Relaxed structures from a DFT study of C at the asymmetric 70° grain boundary (10 -6 -4 1)/(8 -6 -2 -9) in hcp Ru

They can include metastable forms and reference structures, such as a clean host or a free molecule. Learned potentials proposed many of the starting structures, and made any amorphous part.

A form of the boundary (C16Ru236), relaxed in r2SCAN:
252
Lattice="9.7382 0 0.0101 4.1066 10.3436 0.0013 2.3163 -3.0963 32.838" pbc="T T T"
Ru 10.29 10.177 0.014
Ru 3.92 8.485 0.247
Ru 6.535 8.144 0.295
Ru 9.921 6.447 0.507
Ru 2.802 6.109 0.563
Ru 8.804 4.067 0.813
Ru 6.176 4.41 0.782
Ru 5.059 2.031 1.084
Ru 2.433 2.372 1.051
Ru 8.423 0.35 1.325
Ru 1.305 0.006 1.37
Ru 11.415 8.321 1.636
Ru 8.787 8.661 1.564
Ru 7.668 6.291 1.874
Ru 5.042 6.631 1.876
Ru 11.051 4.585 2.121
Ru 3.925 4.243 2.156
Ru 9.933 2.205 2.425
Ru 7.307 2.551 2.391
Ru 6.186 0.177 2.735
Ru 3.552 0.529 2.664
Ru 6.547 8.504 2.985
Ru 3.924 8.85 2.96
Ru 12.527 6.478 3.236
Ru 9.9 6.822 3.175
Ru 6.175 4.75 3.449
Ru 8.794 4.437 3.457
Ru 2.427 2.717 3.749
Ru 5.057 2.371 3.755
Ru 8.447 0.679 4.04
Ru 1.318 0.354 4.094
Ru 11.386 8.682 4.304
Ru 8.796 9.018 4.308
Ru 7.648 6.628 4.534
Ru 5.04 6.953 4.501
Ru 3.943 4.582 4.805
Ru 11.056 4.951 4.8
Ru 9.943 2.603 5.09
Ru 7.303 2.878 5.058
Ru 6.216 0.544 5.429
Ru 3.566 0.877 5.469
Ru 13.631 9.216 5.623
Ru 6.528 8.854 5.722
Ru 9.89 7.154 5.848
Ru 12.516 6.83 5.872
Ru 8.845 4.734 6.009
Ru 6.234 5.177 6.215
Ru 5.117 2.782 6.312
C 8.497 9.394 6.267
Ru 2.433 3.117 6.455
C 7.076 6.975 6.478
Ru 1.249 0.753 6.789
Ru 8.345 1.017 6.92
Ru 11.32 8.927 7.171
Ru 3.865 5.101 7.295
C 13.204 8.134 7.422
C 3.105 1.273 7.61
Ru 9.782 3.078 7.599
Ru 10.943 5.462 7.611
Ru 5.318 7.386 7.669
Ru 4.976 0.141 7.869
Ru 7.148 3.066 7.945
C 10.138 7.411 7.882
Ru 8.116 7.937 7.865
C 6.953 0.374 8.326
Ru 8.274 5.281 8.367
Ru 9.579 -0.683 8.627
Ru 4.45 2.676 8.634
Ru 2.483 -0.402 8.928
Ru 5.689 5.034 8.917
Ru 1.899 2.203 9.081
Ru 12.572 7.126 9.072
C 6.391 7.935 9.24
Ru 2.943 4.58 9.502
Ru 8.944 1.89 9.562
Ru 9.885 6.838 9.783
Ru 10.144 4.196 9.926
Ru 10.951 9.283 9.907
Ru 6.366 1.512 9.998
Ru 7.507 3.85 10.432
Ru 7.197 6.484 10.411
C 9.53 -0.748 10.576
Ru 3.81 1.117 10.641
Ru 8.348 8.878 10.637
Ru 4.502 6.095 10.947
Ru 4.921 3.494 11.015
Ru 10.896 0.734 11.122
Ru 5.689 8.491 11.146
Ru 12.028 3.114 11.545
Ru 11.618 5.743 11.485
Ru 8.268 0.368 11.732
Ru 12.754 8.103 11.676
Ru 9.4 2.735 12.037
Ru 9.027 5.379 11.996
Ru 5.688 0.006 12.181
Ru 10.169 7.762 12.269
Ru 6.418 5.044 12.528
Ru 6.78 2.404 12.564
Ru 3.046 -0.346 12.771
Ru 7.543 7.41 12.805
Ru 4.169 2.009 13.101
Ru 3.797 4.656 13.06
Ru 10.148 -0.716 13.325
Ru 4.913 7.027 13.354
Ru 11.275 1.636 13.622
Ru 10.906 4.276 13.599
Ru 7.542 -1.077 13.845
Ru 12.03 6.666 13.905
Ru 8.289 3.903 14.118
Ru 8.658 1.291 14.18
Ru 9.408 6.292 14.422
Ru 9.032 8.906 14.378
Ru 6.041 0.917 14.692
Ru 5.66 3.53 14.655
Ru 6.41 8.529 14.918
Ru 6.787 5.922 14.968
Ru 3.422 0.544 15.231
Ru 3.041 3.166 15.198
Ru 4.166 5.549 15.505
Ru 13.528 8.157 15.453
Ru 10.159 2.791 15.73
Ru 10.534 0.179 15.771
Ru 11.281 5.173 16.038
Ru 10.9 7.788 15.999
Ru 7.909 -0.189 16.315
Ru 7.532 2.431 16.268
Ru 8.286 7.428 16.52
Ru 8.663 4.807 16.567
Ru 5.295 -0.55 16.836
Ru 4.914 2.065 16.797
Ru 6.036 4.447 17.104
Ru 5.661 7.059 17.063
Ru 12.03 1.689 17.33
Ru 2.668 -0.919 17.381
Ru 13.154 4.072 17.636
Ru 12.773 6.694 17.604
Ru 9.785 -1.291 17.916
Ru 9.408 1.316 17.867
Ru 10.154 6.321 18.143
Ru 10.535 3.708 18.179
Ru 6.787 0.946 18.413
Ru 7.164 -1.668 18.457
Ru 7.906 3.335 18.717
Ru 7.537 5.947 18.655
Ru 4.165 0.572 18.93
Ru 8.653 8.315 18.989
Ru 5.289 2.962 19.236
Ru 4.92 5.602 19.213
Ru 11.282 0.211 19.481
Ru 6.047 7.954 19.509
Ru 12.026 5.229 19.734
Ru 12.398 2.582 19.775
Ru 8.652 -0.172 20.03
Ru 13.15 7.584 20.064
Ru 9.777 2.194 20.307
Ru 9.415 4.834 20.271
Ru 6.027 -0.524 20.566
Ru 10.507 7.232 20.654
Ru 7.168 1.859 20.839
Ru 6.795 4.503 20.798
Ru 7.928 6.87 21.103
Ru 3.442 -0.865 21.159
Ru 4.577 1.495 21.35
Ru 4.167 4.124 21.289
Ru 10.506 -1.253 21.689
Ru 5.299 6.504 21.713
Ru 11.275 3.744 21.819
Ru 11.693 1.143 21.888
Ru 7.847 -1.64 22.197
Ru 12.385 6.121 22.193
C 6.666 7.986 22.259
Ru 8.999 0.754 22.424
Ru 8.688 3.388 22.403
Ru 9.829 5.726 22.837
Ru 5.244 -2.045 22.927
Ru 6.051 3.042 22.909
Ru 6.31 0.4 23.052
Ru 13.252 2.659 23.333
Ru 7.252 5.348 23.273
C 9.804 -0.697 23.595
Ru 3.623 0.112 23.763
Ru 14.296 5.035 23.754
Ru 10.506 2.204 23.918
Ru 13.712 7.64 23.907
Ru 11.745 4.562 24.201
Ru 6.616 7.921 24.207
Ru 7.922 1.957 24.468
C 9.242 6.864 24.509
Ru 9.047 4.172 24.89
Ru 8.08 -0.699 24.97
C 6.057 -0.173 24.953
Ru 11.219 7.097 24.966
Ru 10.878 -0.148 25.166
Ru 5.252 1.776 25.224
Ru 6.413 4.16 25.235
C 13.091 5.965 25.225
C 2.991 -0.896 25.413
Ru 12.33 2.137 25.54
Ru 4.876 -1.688 25.664
Ru 7.851 6.221 25.915
Ru 14.946 6.485 26.046
C 9.119 0.263 26.357
Ru 13.762 4.121 26.38
Ru 11.079 4.456 26.522
C 7.698 -2.156 26.568
Ru 9.962 2.061 26.62
Ru 7.351 2.504 26.826
Ru 6.305 0.084 26.987
Ru 3.679 0.408 26.963
Ru 9.667 -1.616 27.112
Ru 2.564 -1.978 27.212
Ru 12.629 6.361 27.365
Ru 9.979 6.694 27.406
Ru 6.252 4.635 27.744
Ru 8.892 4.36 27.777
Ru 5.139 2.287 28.035
Ru 12.252 2.656 28.03
Ru 11.155 0.285 28.334
Ru 8.547 0.61 28.301
Ru 7.399 -1.779 28.526
Ru 4.809 -1.444 28.531
Ru 14.877 6.884 28.74
Ru 7.748 6.559 28.795
Ru 13.768 4.521 29.086
Ru 11.138 4.867 29.08
Ru 10.02 2.488 29.386
Ru 7.401 2.801 29.377
Ru 3.669 0.76 29.599
Ru 6.295 0.416 29.66
Ru 9.648 -1.266 29.849
Ru 12.271 -1.612 29.875
Ru 10.009 7.061 30.1
Ru 12.643 6.709 30.171
Ru 8.888 4.687 30.444
Ru 6.262 5.033 30.41
Ru 5.144 2.653 30.714
Ru 12.27 2.995 30.679
Ru 11.154 0.607 30.959
Ru 8.527 0.947 30.96
Ru 4.78 -1.083 31.199
Ru 7.408 -1.423 31.271
Ru 7.772 6.888 31.51
Ru 14.89 7.232 31.465
Ru 13.762 4.866 31.784
Ru 11.137 5.207 31.751
Ru 7.392 3.171 32.021
Ru 10.019 2.828 32.053
Ru 6.274 0.791 32.328
Ru 13.393 1.129 32.271
Ru 9.661 -0.906 32.539
Ru 12.275 -1.247 32.588
Ru 5.905 -2.939 32.821

A form of the boundary (C16Ru236), relaxed in r2SCAN:
252
Lattice="9.7382 0 0.0063 4.1066 10.3436 -0.0034 2.3451 -3.1192 32.8287" pbc="T T T"
Ru 10.29 10.178 0.012
Ru 6.533 8.144 0.293
Ru 3.918 8.488 0.251
Ru 9.92 6.447 0.51
Ru 2.802 6.11 0.562
Ru 8.804 4.069 0.812
Ru 6.175 4.411 0.781
Ru 2.432 2.371 1.049
Ru 5.057 2.032 1.083
Ru 8.425 0.35 1.323
Ru 1.307 0.006 1.371
Ru 11.415 8.322 1.637
Ru 8.786 8.66 1.567
Ru 7.669 6.29 1.874
Ru 5.039 6.631 1.875
Ru 11.05 4.587 2.12
Ru 3.924 4.244 2.153
Ru 9.932 2.212 2.426
Ru 7.305 2.553 2.387
Ru 6.185 0.179 2.735
Ru 3.557 0.527 2.665
Ru 6.549 8.496 2.997
Ru 3.924 8.845 2.96
Ru 12.522 6.479 3.236
Ru 9.902 6.821 3.18
Ru 8.802 4.424 3.45
Ru 6.177 4.757 3.451
Ru 5.062 2.372 3.755
Ru 2.438 2.716 3.752
Ru 8.447 0.682 4.034
Ru 1.318 0.346 4.115
Ru 11.381 8.687 4.307
Ru 8.789 9.028 4.308
Ru 7.628 6.652 4.54
Ru 5.039 6.965 4.512
Ru 3.937 4.592 4.795
Ru 11.052 4.941 4.8
Ru 7.321 2.871 5.049
Ru 9.96 2.564 5.08
Ru 6.221 0.553 5.424
Ru 3.576 0.885 5.475
Ru 13.625 9.217 5.627
Ru 6.526 8.851 5.67
Ru 12.517 6.829 5.865
Ru 9.877 7.177 5.867
Ru 8.837 4.749 6.007
Ru 6.198 5.197 6.209
Ru 5.128 2.806 6.305
C 8.437 9.321 6.281
Ru 2.427 3.117 6.447
C 7.746 6.45 6.594
Ru 1.249 0.751 6.799
Ru 8.346 1.024 6.915
Ru 11.327 8.942 7.16
Ru 3.877 5.098 7.283
C 13.219 8.127 7.423
C 3.113 1.261 7.604
Ru 9.781 3.088 7.593
Ru 10.952 5.464 7.616
Ru 5.304 7.37 7.598
Ru 4.959 0.128 7.849
C 10.215 7.42 7.92
Ru 8.127 7.942 7.882
Ru 7.148 3.054 7.96
C 6.937 0.372 8.311
Ru 8.287 5.265 8.397
Ru 9.57 -0.674 8.625
Ru 4.457 2.67 8.625
Ru 2.478 -0.442 8.917
Ru 5.689 5.038 8.909
Ru 1.907 2.189 9.071
Ru 12.574 7.128 9.067
C 6.391 7.879 9.168
Ru 2.958 4.572 9.499
Ru 8.953 1.882 9.557
Ru 9.908 6.822 9.794
Ru 10.16 4.18 9.933
Ru 10.957 9.275 9.905
Ru 6.37 1.499 9.99
Ru 7.508 3.838 10.435
Ru 7.195 6.479 10.414
C 9.548 -0.766 10.572
Ru 3.816 1.1 10.632
Ru 8.356 8.859 10.627
Ru 4.511 6.084 10.946
Ru 4.926 3.479 11.013
Ru 10.905 0.72 11.111
Ru 5.695 8.478 11.131
Ru 12.04 3.098 11.54
Ru 11.627 5.726 11.488
Ru 8.277 0.353 11.723
Ru 12.761 8.089 11.673
Ru 9.408 2.717 12.035
Ru 9.034 5.361 11.996
Ru 5.695 -0.012 12.171
Ru 10.176 7.747 12.267
Ru 6.422 5.026 12.525
Ru 6.789 2.387 12.563
Ru 3.056 -0.362 12.762
Ru 7.549 7.393 12.802
Ru 4.177 1.99 13.093
Ru 3.805 4.641 13.058
Ru 10.16 -0.735 13.312
Ru 4.922 7.013 13.353
Ru 11.284 1.621 13.617
Ru 10.915 4.259 13.595
Ru 7.552 -1.093 13.841
Ru 12.039 6.651 13.901
Ru 8.297 3.888 14.116
Ru 8.667 1.273 14.174
Ru 9.416 6.275 14.418
Ru 9.04 8.89 14.372
Ru 6.049 0.901 14.686
Ru 5.668 3.513 14.652
Ru 6.418 8.513 14.914
Ru 6.796 5.908 14.965
Ru 3.43 0.527 15.224
Ru 3.05 3.15 15.194
Ru 13.535 8.142 15.448
Ru 4.174 5.533 15.502
Ru 10.167 2.774 15.726
Ru 10.542 0.162 15.766
Ru 11.289 5.157 16.035
Ru 10.908 7.772 15.995
Ru 7.917 -0.207 16.309
Ru 7.54 2.415 16.263
Ru 8.295 7.412 16.516
Ru 8.671 4.791 16.563
Ru 5.303 -0.567 16.831
Ru 4.922 2.048 16.791
Ru 6.044 4.431 17.1
Ru 5.669 7.043 17.06
Ru 12.037 1.672 17.324
Ru 2.676 -0.937 17.377
Ru 13.161 4.056 17.632
Ru 12.782 6.678 17.601
Ru 9.793 -1.308 17.911
Ru 9.416 1.298 17.861
Ru 10.162 6.304 18.139
Ru 10.543 3.692 18.173
Ru 6.796 0.93 18.408
Ru 7.172 -1.685 18.453
Ru 7.914 3.317 18.709
Ru 7.545 5.932 18.651
Ru 4.173 0.554 18.924
Ru 8.66 8.298 18.985
Ru 5.297 2.946 19.231
Ru 4.927 5.584 19.209
Ru 11.289 0.192 19.473
Ru 6.051 7.94 19.513
Ru 12.034 5.215 19.733
Ru 12.407 2.565 19.768
Ru 8.662 -0.188 20.024
Ru 13.156 7.567 20.064
Ru 9.789 2.179 20.3
Ru 9.423 4.818 20.262
Ru 6.035 -0.542 20.558
Ru 10.517 7.217 20.654
Ru 7.178 1.844 20.83
Ru 6.803 4.488 20.79
Ru 7.934 6.852 21.102
Ru 3.45 -0.884 21.152
Ru 4.584 1.479 21.337
Ru 4.172 4.107 21.285
Ru 10.516 -1.273 21.694
Ru 5.306 6.485 21.715
Ru 11.285 3.726 21.813
Ru 11.7 1.121 21.88
Ru 7.856 -1.654 22.199
Ru 12.395 6.105 22.193
C 6.664 7.971 22.254
Ru 9.016 0.726 22.412
Ru 8.703 3.367 22.391
Ru 9.841 5.706 22.835
Ru 5.254 -2.069 22.92
Ru 6.051 3.025 22.892
Ru 6.303 0.383 23.031
Ru 13.253 2.633 23.326
Ru 7.259 5.323 23.268
C 9.82 -0.674 23.657
Ru 3.637 0.077 23.758
Ru 14.304 5.016 23.754
Ru 10.522 2.167 23.916
Ru 13.733 7.647 23.908
Ru 11.754 4.535 24.201
Ru 6.641 7.879 24.2
Ru 7.925 1.94 24.429
C 9.274 6.833 24.514
Ru 8.084 -0.737 24.943
C 5.996 -0.215 24.905
Ru 9.063 4.151 24.865
Ru 11.252 7.077 24.976
Ru 10.908 -0.165 25.228
Ru 5.259 1.741 25.209
Ru 6.43 4.117 25.232
C 13.098 5.944 25.222
C 2.992 -0.922 25.402
Ru 12.334 2.107 25.542
Ru 4.884 -1.737 25.666
Ru 7.866 6.181 25.91
Ru 14.962 6.454 26.026
C 8.465 0.755 26.231
Ru 13.784 4.089 26.378
C 7.775 -2.116 26.544
Ru 11.083 4.399 26.52
Ru 10.013 2.008 26.616
Ru 7.374 2.456 26.818
Ru 6.334 0.028 26.958
Ru 3.694 0.376 26.96
Ru 2.586 -2.012 27.199
Ru 9.685 -1.646 27.156
Ru 12.635 6.32 27.351
Ru 9.99 6.652 27.402
Ru 6.251 4.641 27.745
Ru 8.89 4.334 27.776
Ru 5.159 2.264 28.025
Ru 12.274 2.614 28.03
Ru 11.173 0.24 28.313
Ru 8.584 0.553 28.286
Ru 7.422 -1.823 28.517
Ru 4.83 -1.482 28.518
Ru 14.893 6.859 28.71
Ru 7.764 6.523 28.792
Ru 13.773 4.489 29.074
Ru 11.149 4.833 29.07
Ru 10.034 2.448 29.374
Ru 7.409 2.781 29.376
Ru 6.309 0.384 29.645
Ru 3.689 0.726 29.59
Ru 9.662 -1.291 29.828
Ru 12.288 -1.64 29.865
Ru 10.026 7.026 30.091
Ru 12.655 6.678 30.16
Ru 8.906 4.652 30.438
Ru 6.279 4.993 30.4
Ru 5.162 2.618 30.705
Ru 12.287 2.961 30.672
Ru 11.172 0.575 30.95
Ru 8.542 0.915 30.951
Ru 4.796 -1.117 31.189
Ru 7.425 -1.455 31.258
Ru 7.786 6.855 31.502
Ru 14.904 7.199 31.454
Ru 11.154 5.173 31.742
Ru 13.779 4.834 31.777
Ru 10.036 2.794 32.044
Ru 7.407 3.136 32.013
Ru 6.291 0.758 32.316
Ru 13.409 1.095 32.263
Ru 9.678 -0.939 32.533
Ru 12.293 -1.283 32.575
Ru 5.921 -2.973 32.813
